Relaxed structures from a DFT study of Ni substituting for Si at the coincidence interface of Pnma NiSi(010) with Ta-terminated WC-type TaN(0001)

They can include metastable forms and reference structures, such as a clean host or a free molecule. Learned potentials proposed many of the starting structures, and made any amorphous part.

A slab (N57Ni73Si71Ta76), relaxed in r2SCAN with the first 58 atoms held:
277
Lattice="5.1101 5.5699 0 -15.3303 11.1397 0 0 0 34.4" pbc="T T F"
N -0.074 0.085 13.691
N -1.903 2.437 13.698
N 1.021 2.714 13.693
N -3.801 4.75 13.738
N -0.84 5.051 13.725
N 2.139 5.364 13.677
N 0.242 7.666 13.691
N -10.554 9.184 13.733
N -7.588 9.476 13.725
N -4.634 9.766 13.745
N -12.416 11.509 13.699
N -9.488 11.824 13.68
N -6.497 12.125 13.7
N -11.359 14.149 13.678
N -8.415 14.457 13.674
N -8.675 6.841 13.757
N -5.695 7.109 13.754
N -2.747 7.384 13.77
N -1.7 10.045 13.775
Ta 0.819 4.392 15.137
Ta 1.862 7.042 15.098
Ta -7.904 11.197 15.1
Ta -12.706 13.131 15.128
Ta -9.766 13.466 15.105
Ta -6.839 13.784 15.136
Ta -0.34 1.745 15.156
Ta -2.147 4.115 15.248
Ta 3.726 4.629 15.182
Ta -7.13 6.185 15.24
Ta -4.139 6.348 15.224
Ta -1.116 6.737 15.195
Ta -8.928 8.512 15.241
Ta -5.986 8.781 15.188
Ta -3.072 9.076 15.245
Ta -0.087 9.301 15.15
Ta -13.846 10.562 15.159
Ta -10.824 10.837 15.226
Ta -4.951 11.445 15.183
Si 2.403 5.701 17.246
Ni -6.505 12.171 17.19
Ni 1.123 1.718 17.268
Si -0.159 3.743 17.339
Ni 0.737 7.537 17.307
Si -10.601 8.76 17.346
Si -7.922 10.109 17.319
Si -12.514 11.301 17.301
Si -9.82 14.911 17.269
Ni -1.857 2.303 17.388
Si -2.525 5.937 17.367
Si -5.017 9.732 17.426
Si -2.6 10.581 17.409
Ni -8.991 12.522 17.361
Ni -11.563 13.456 17.361
Si -5.064 4.278 17.529
Ni -9.11 6.964 17.486
Ni -4.237 7.472 17.526
Ni -6.747 7.99 17.485
Ni -1.676 8.162 17.463
Ta -0.317 1.745 6.504
Ta -5.16 3.797 6.535
Ta -2.203 4.093 6.522
Ta 0.757 4.385 6.508
Ta 3.72 4.674 6.5
Ta -7.036 6.136 6.544
Ta -4.082 6.434 6.542
Ta -1.127 6.73 6.529
Ta 1.832 7.024 6.513
Ta -8.913 8.476 6.529
Ta -5.958 8.771 6.54
Ta -3.004 9.069 6.544
Ta -13.758 10.533 6.501
Ta -10.796 10.822 6.509
Ta -7.837 11.113 6.519
Ta -4.88 11.408 6.535
Ta -12.685 13.173 6.5
Ta -9.722 13.462 6.502
Ta -6.761 13.753 6.514
N -0.048 0.083 7.969
N -1.935 2.432 7.981
N 1.026 2.723 7.971
N -3.819 4.775 8.005
N -0.861 5.069 7.99
N 2.1 5.362 7.974
N -8.652 6.82 8.007
N -5.698 7.114 8.014
N -2.743 7.412 8.011
N 0.214 7.707 7.996
N -10.532 9.165 7.986
N -7.575 9.456 7.999
N -4.619 9.752 8.011
N -1.666 10.049 8.014
N -12.418 11.513 7.971
N -9.458 11.803 7.977
N -6.498 12.096 7.99
N -11.344 14.153 7.967
N -8.382 14.444 7.972
Ta -0.329 1.746 9.38
Ta -5.173 3.797 9.415
Ta -2.214 4.091 9.402
Ta 0.746 4.385 9.385
Ta 3.705 4.677 9.376
Ta -7.054 6.139 9.427
Ta -4.097 6.434 9.424
Ta -1.139 6.729 9.409
Ta 1.821 7.023 9.388
Ta -8.934 8.484 9.41
Ta -5.976 8.777 9.421
Ta -3.021 9.071 9.427
Ta -13.776 10.539 9.378
Ta -10.817 10.83 9.388
Ta -7.858 11.123 9.395
Ta -4.899 11.416 9.414
Ta -12.701 13.177 9.376
Ta -9.742 13.469 9.376
Ta -6.782 13.762 9.39
N -0.055 0.083 10.825
N -1.933 2.433 10.835
N 1.021 2.723 10.825
N 2.099 5.359 10.825
N -10.544 9.173 10.845
N -12.426 11.514 10.828
N -9.472 11.806 10.831
N -6.507 12.104 10.843
N -11.352 14.155 10.82
N -8.393 14.45 10.824
N -3.821 4.771 10.867
N -0.863 5.066 10.851
N -8.66 6.827 10.871
N -5.705 7.114 10.878
N -2.748 7.409 10.877
N 0.211 7.704 10.851
N -7.586 9.46 10.856
N -4.627 9.754 10.873
N -1.673 10.047 10.881
Ta -0.326 1.747 12.269
Ta -5.168 3.787 12.303
Ta -2.205 4.087 12.304
Ta 0.755 4.381 12.273
Ta 3.706 4.676 12.267
Ta -7.055 6.138 12.331
Ta -4.093 6.426 12.326
Ta -1.135 6.72 12.303
Ta 1.833 7.02 12.264
Ta -8.935 8.492 12.311
Ta -5.978 8.777 12.313
Ta -3.019 9.066 12.332
Ta -13.778 10.54 12.27
Ta -10.822 10.831 12.289
Ta -7.861 11.127 12.272
Ta -4.901 11.421 12.305
Ta -12.703 13.177 12.261
Ta -9.748 13.473 12.254
Ta -6.784 13.772 12.279
Si -0.545 1.055 18.807
Ni 3.73 4.475 18.807
Si 2.025 2.975 18.875
Ni -14.126 10.656 18.909
Si -7.922 13.858 18.858
Si -3.297 3.026 19.014
Ni -1.585 4.532 19.009
Ni 0.971 5.11 18.959
Si -0.667 6.731 18.994
Ni -11.554 10.016 19.028
Si -10.639 12.151 18.979
Ni -4.056 5.277 19.214
Si -5.769 6.77 19.16
Si -8.239 8.353 19.186
Si -3.161 8.527 19.223
Ni -6.537 10.001 19.183
Si -5.62 12.187 19.24
Ni -1.457 10.079 19.286
Ni -9.005 10.612 19.256
Ni -3.976 10.686 19.324
Ni 1.039 1.659 20.541
Ni -1.571 2.327 20.525
Si 2.684 5.702 20.516
Ni -11.699 13.507 20.545
Si 0.112 3.828 20.606
Si -12.572 11.316 20.61
Si -10.004 15.004 20.55
Ni 0.983 7.246 20.681
Ni -9.128 12.823 20.678
Si -4.97 3.883 20.846
Si -2.409 5.775 20.779
Ni -1.548 7.94 20.823
Si -10.064 9.381 20.777
Si -7.461 11.273 20.841
Ni -6.627 13.473 20.815
Si -7.49 5.744 20.937
Ni -9.193 7.216 20.929
Ni -4.114 7.259 20.898
Ni -6.654 7.917 20.939
Si -4.99 9.434 20.916
Si -0.568 1.076 22.195
Si 1.997 2.918 22.22
Ni 3.675 4.452 22.194
Ni -14.204 10.736 22.249
Si -3.115 2.933 22.318
Ni -1.432 4.443 22.337
Ni 1.113 5.111 22.26
Si -10.797 12.264 22.286
Si -8.253 14.134 22.344
Si -0.566 6.635 22.411
Ni -11.671 10.062 22.363
Ni -9.125 10.721 22.391
Ni -3.993 5.127 22.493
Si -3.119 8.512 22.544
Si -5.705 12.198 22.523
Si -5.687 6.638 22.588
Si -8.239 8.529 22.559
Ni -6.556 10.023 22.582
Ni -1.435 10.02 22.573
Ni -4.006 10.688 22.589
Ni 1.03 1.692 23.944
Ni -1.49 2.315 23.885
Si 2.744 5.674 23.891
Ni -11.782 13.531 23.924
Si -10.084 15.06 23.923
Si 0.203 3.828 23.95
Ni 1.078 7.206 23.977
Si -12.602 11.357 23.995
Ni -9.225 12.878 23.98
Si -2.368 5.703 24.091
Si -10.137 9.473 24.062
Si -7.581 11.341 24.146
Ni -6.688 13.535 24.096
Si -4.893 3.836 24.193
Ni -9.231 7.239 24.171
Ni -4.05 7.21 24.196
Ni -1.473 7.89 24.152
Si -7.524 5.702 24.282
Ni -6.648 7.888 24.274
Si -4.98 9.416 24.269
Si -0.634 1.03 25.534
Ni 1.216 5.095 25.516
Si -2.923 2.802 25.625
Ni -1.337 4.426 25.569
Ni 3.658 4.42 25.558
Ni -14.204 10.754 25.554
Si -10.745 12.441 25.639
Ni -9.199 10.753 25.669
Si -8.308 14.201 25.664
Si -0.382 6.567 25.761
Si -8.376 8.643 25.765
Si -3.074 8.551 25.783
Ni -6.646 10.074 25.811
Ni -11.711 10.174 25.761
Si -5.794 12.239 25.781
Si 1.784 2.848 25.887
Ni -3.907 5.032 25.887
Si -5.604 6.548 25.902
Ni -1.348 9.994 25.914
Ni -4.068 10.727 25.906
Ni -6.767 7.947 27.166
Ni 1.45 6.988 27.27
Ni -3.947 7.21 27.3
Ni -9.346 7.384 27.302
Ni -1.424 7.792 27.268
Si -12.566 11.609 27.338
Ni -6.873 13.538 27.306
Ni -11.653 13.755 27.275
Ni 0.706 1.234 27.376
Si -4.815 3.526 27.447
Ni 0.192 3.739 27.404
Si -2.115 5.732 27.392
Si 2.32 4.789 27.526
Si -7.587 5.962 27.509
Si -10.204 9.436 27.481
Si -10.375 15.812 27.524
Si -5.074 9.229 27.585
Si -8.019 11.478 27.579
Ni -2.636 3.671 27.708
Ni -10.313 11.642 27.748
Si -1.382 1.892 27.786
Ni -2.948 9.481 27.902
Ni -5.869 11.25 27.86
Si -9.265 13.669 27.85

A slab (N57Ni73Si71Ta76), relaxed in r2SCAN with the first 58 atoms held:
277
Lattice="5.1101 5.5699 0 -15.3303 11.1397 0 0 0 34.4" pbc="T T F"
N -0.074 0.085 13.691
N -1.903 2.437 13.698
N 1.021 2.714 13.693
N -3.801 4.75 13.738
N -0.84 5.051 13.725
N 2.139 5.364 13.677
N 0.242 7.666 13.691
N -10.554 9.184 13.733
N -7.588 9.476 13.725
N -4.634 9.766 13.745
N -12.416 11.509 13.699
N -9.488 11.824 13.68
N -6.497 12.125 13.7
N -11.359 14.149 13.678
N -8.415 14.457 13.674
N -8.675 6.841 13.757
N -5.695 7.109 13.754
N -2.747 7.384 13.77
N -1.7 10.045 13.775
Ta 0.819 4.392 15.137
Ta 1.862 7.042 15.098
Ta -7.904 11.197 15.1
Ta -12.706 13.131 15.128
Ta -9.766 13.466 15.105
Ta -6.839 13.784 15.136
Ta -0.34 1.745 15.156
Ta -2.147 4.115 15.248
Ta 3.726 4.629 15.182
Ta -7.13 6.185 15.24
Ta -4.139 6.348 15.224
Ta -1.116 6.737 15.195
Ta -8.928 8.512 15.241
Ta -5.986 8.781 15.188
Ta -3.072 9.076 15.245
Ta -0.087 9.301 15.15
Ta -13.846 10.562 15.159
Ta -10.824 10.837 15.226
Ta -4.951 11.445 15.183
Si 2.403 5.701 17.246
Ni -6.505 12.171 17.19
Ni 1.123 1.718 17.268
Si -0.159 3.743 17.339
Ni 0.737 7.537 17.307
Si -10.601 8.76 17.346
Si -7.922 10.109 17.319
Si -12.514 11.301 17.301
Si -9.82 14.911 17.269
Ni -1.857 2.303 17.388
Si -2.525 5.937 17.367
Si -5.017 9.732 17.426
Si -2.6 10.581 17.409
Ni -8.991 12.522 17.361
Ni -11.563 13.456 17.361
Si -5.064 4.278 17.529
Ni -9.11 6.964 17.486
Ni -4.237 7.472 17.526
Ni -6.747 7.99 17.485
Ni -1.676 8.162 17.463
Ta -0.317 1.745 6.504
Ta -5.16 3.797 6.535
Ta -2.203 4.093 6.522
Ta 0.757 4.385 6.508
Ta 3.72 4.674 6.5
Ta -7.036 6.135 6.544
Ta -4.082 6.433 6.542
Ta -1.127 6.73 6.529
Ta 1.832 7.024 6.513
Ta -8.913 8.476 6.529
Ta -5.958 8.771 6.54
Ta -3.004 9.069 6.544
Ta -13.758 10.533 6.501
Ta -10.797 10.822 6.509
Ta -7.837 11.113 6.519
Ta -4.88 11.408 6.535
Ta -12.685 13.173 6.5
Ta -9.722 13.462 6.502
Ta -6.761 13.753 6.514
N -0.049 0.083 7.969
N -1.935 2.432 7.981
N 1.026 2.723 7.971
N -3.819 4.775 8.005
N -0.861 5.069 7.99
N 2.1 5.362 7.974
N -8.652 6.82 8.007
N -5.698 7.114 8.014
N -2.743 7.412 8.011
N 0.214 7.707 7.996
N -10.532 9.165 7.986
N -7.575 9.456 7.999
N -4.619 9.752 8.011
N -1.666 10.049 8.014
N -12.418 11.513 7.971
N -9.458 11.803 7.977
N -6.498 12.096 7.99
N -11.344 14.153 7.967
N -8.382 14.444 7.972
Ta -0.329 1.746 9.38
Ta -5.173 3.797 9.415
Ta -2.214 4.091 9.402
Ta 0.746 4.385 9.385
Ta 3.705 4.677 9.376
Ta -7.054 6.139 9.427
Ta -4.097 6.434 9.424
Ta -1.139 6.729 9.409
Ta 1.821 7.023 9.388
Ta -8.934 8.484 9.41
Ta -5.976 8.777 9.42
Ta -3.021 9.071 9.427
Ta -13.776 10.539 9.378
Ta -10.817 10.83 9.388
Ta -7.858 11.123 9.395
Ta -4.9 11.416 9.414
Ta -12.701 13.177 9.376
Ta -9.742 13.469 9.376
Ta -6.782 13.762 9.39
N -0.055 0.083 10.825
N -1.933 2.433 10.835
N 1.021 2.723 10.825
N 2.099 5.359 10.825
N -10.544 9.173 10.845
N -12.426 11.514 10.828
N -9.472 11.806 10.831
N -6.507 12.104 10.843
N -11.352 14.155 10.82
N -8.393 14.45 10.824
N -3.821 4.771 10.867
N -0.863 5.066 10.851
N -8.66 6.827 10.871
N -5.705 7.114 10.878
N -2.748 7.409 10.877
N 0.211 7.704 10.851
N -7.586 9.46 10.856
N -4.627 9.754 10.873
N -1.673 10.048 10.881
Ta -0.326 1.746 12.269
Ta -5.168 3.787 12.303
Ta -2.205 4.087 12.304
Ta 0.755 4.381 12.273
Ta 3.706 4.676 12.267
Ta -7.055 6.138 12.331
Ta -4.094 6.426 12.326
Ta -1.135 6.72 12.303
Ta 1.833 7.02 12.264
Ta -8.935 8.492 12.311
Ta -5.978 8.777 12.313
Ta -3.019 9.065 12.332
Ta -13.778 10.54 12.27
Ta -10.822 10.831 12.289
Ta -7.861 11.127 12.272
Ta -4.901 11.421 12.305
Ta -12.703 13.176 12.261
Ta -9.748 13.473 12.254
Ta -6.784 13.772 12.279
Si -0.545 1.048 18.803
Ni 3.727 4.469 18.804
Si 2.021 2.966 18.881
Ni -14.126 10.65 18.915
Si -7.954 13.87 18.882
Si -3.299 3.025 19.011
Ni -1.586 4.528 19.004
Ni 0.969 5.101 18.955
Si -0.664 6.726 18.986
Ni -11.554 10.013 19.033
Si -10.635 12.149 18.982
Ni -4.056 5.279 19.21
Si -5.77 6.777 19.163
Si -8.23 8.362 19.189
Si -3.161 8.54 19.216
Ni -6.533 10.019 19.182
Si -5.616 12.206 19.243
Ni -1.456 10.086 19.284
Ni -8.996 10.621 19.266
Ni -3.975 10.699 19.324
Ni -1.579 2.314 20.516
Si 2.677 5.686 20.513
Ni -11.702 13.501 20.539
Ni 1.031 1.644 20.55
Si 0.107 3.814 20.596
Si -12.576 11.306 20.622
Si -10.009 15 20.557
Ni 0.982 7.237 20.675
Ni -9.134 12.822 20.703
Si -4.964 3.877 20.835
Si -2.409 5.779 20.766
Ni -1.545 7.94 20.811
Si -10.062 9.396 20.787
Ni -6.624 13.486 20.825
Si -7.482 5.758 20.932
Ni -9.184 7.233 20.931
Ni -4.11 7.268 20.884
Ni -6.646 7.932 20.95
Si -4.989 9.45 20.918
Si -7.45 11.284 20.854
Si -0.597 1.052 22.19
Si 1.995 2.908 22.208
Ni 3.665 4.439 22.202
Si -3.117 2.914 22.317
Ni -1.443 4.429 22.312
Ni 1.102 5.095 22.26
Ni -14.218 10.722 22.265
Si -10.819 12.257 22.298
Si -0.565 6.624 22.395
Ni -11.674 10.067 22.386
Ni -9.122 10.736 22.4
Si -8.258 14.139 22.359
Ni -3.985 5.125 22.475
Si -3.111 8.525 22.522
Si -5.676 12.218 22.531
Si -5.67 6.637 22.576
Si -8.233 8.55 22.567
Ni -6.54 10.045 22.605
Ni -1.422 10.024 22.56
Ni -3.982 10.706 22.58
Ni 0.997 1.651 23.892
Ni -1.51 2.285 23.903
Si 0.15 3.814 23.928
Si 2.701 5.634 23.919
Ni -11.803 13.513 23.938
Ni 1.065 7.192 23.989
Si -12.638 11.325 24.048
Ni -9.237 12.878 23.985
Si -10.104 15.063 23.963
Si -2.355 5.708 24.064
Ni -1.465 7.9 24.123
Si -10.116 9.532 24.105
Ni -6.653 13.57 24.079
Si -4.886 3.841 24.175
Ni -4.028 7.22 24.177
Ni -9.196 7.278 24.202
Ni -6.617 7.891 24.249
Si -4.921 9.412 24.25
Si -7.578 11.371 24.154
Si -7.496 5.714 24.281
Si -0.633 0.961 25.518
Si -2.944 2.824 25.613
Ni -1.356 4.447 25.609
Ni 3.593 4.383 25.588
Ni 1.117 5.024 25.56
Si 1.863 2.8 25.708
Ni -6.556 10.07 25.724
Ni -14.235 10.644 25.732
Ni -9.186 10.831 25.702
Si -10.741 12.559 25.746
Si -8.232 14.139 25.651
Si -0.446 6.594 25.753
Si -3.025 8.551 25.784
Si -8.312 8.706 25.775
Ni -11.708 10.186 25.788
Si -5.784 12.24 25.758
Ni -3.887 5.032 25.883
Si -5.575 6.564 25.884
Ni -1.297 9.993 25.918
Ni -4.03 10.745 25.89
Ni 1.369 7.025 27.226
Ni -9.317 7.369 27.247
Ni -6.703 7.981 27.155
Ni 0.699 1.446 27.286
Ni -3.982 7.279 27.309
Ni -1.389 7.791 27.345
Ni -6.748 13.606 27.276
Si -0.02 3.64 27.394
Si -2.265 5.773 27.442
Si -10.087 9.454 27.423
Si -12.651 11.585 27.355
Ni -11.904 13.793 27.391
Ni -9.438 13.789 27.44
Si -4.735 3.542 27.491
Si -7.529 5.987 27.45
Si 2.216 4.797 27.58
Si -5.077 9.348 27.616
Si -10.527 15.822 27.637
Ni -2.428 3.578 27.717
Si -1.543 1.437 27.824
Ni -6.111 11.306 27.799
Ni -10.449 11.574 27.762
Ni -2.925 9.512 27.868
Si -8.225 11.936 27.975
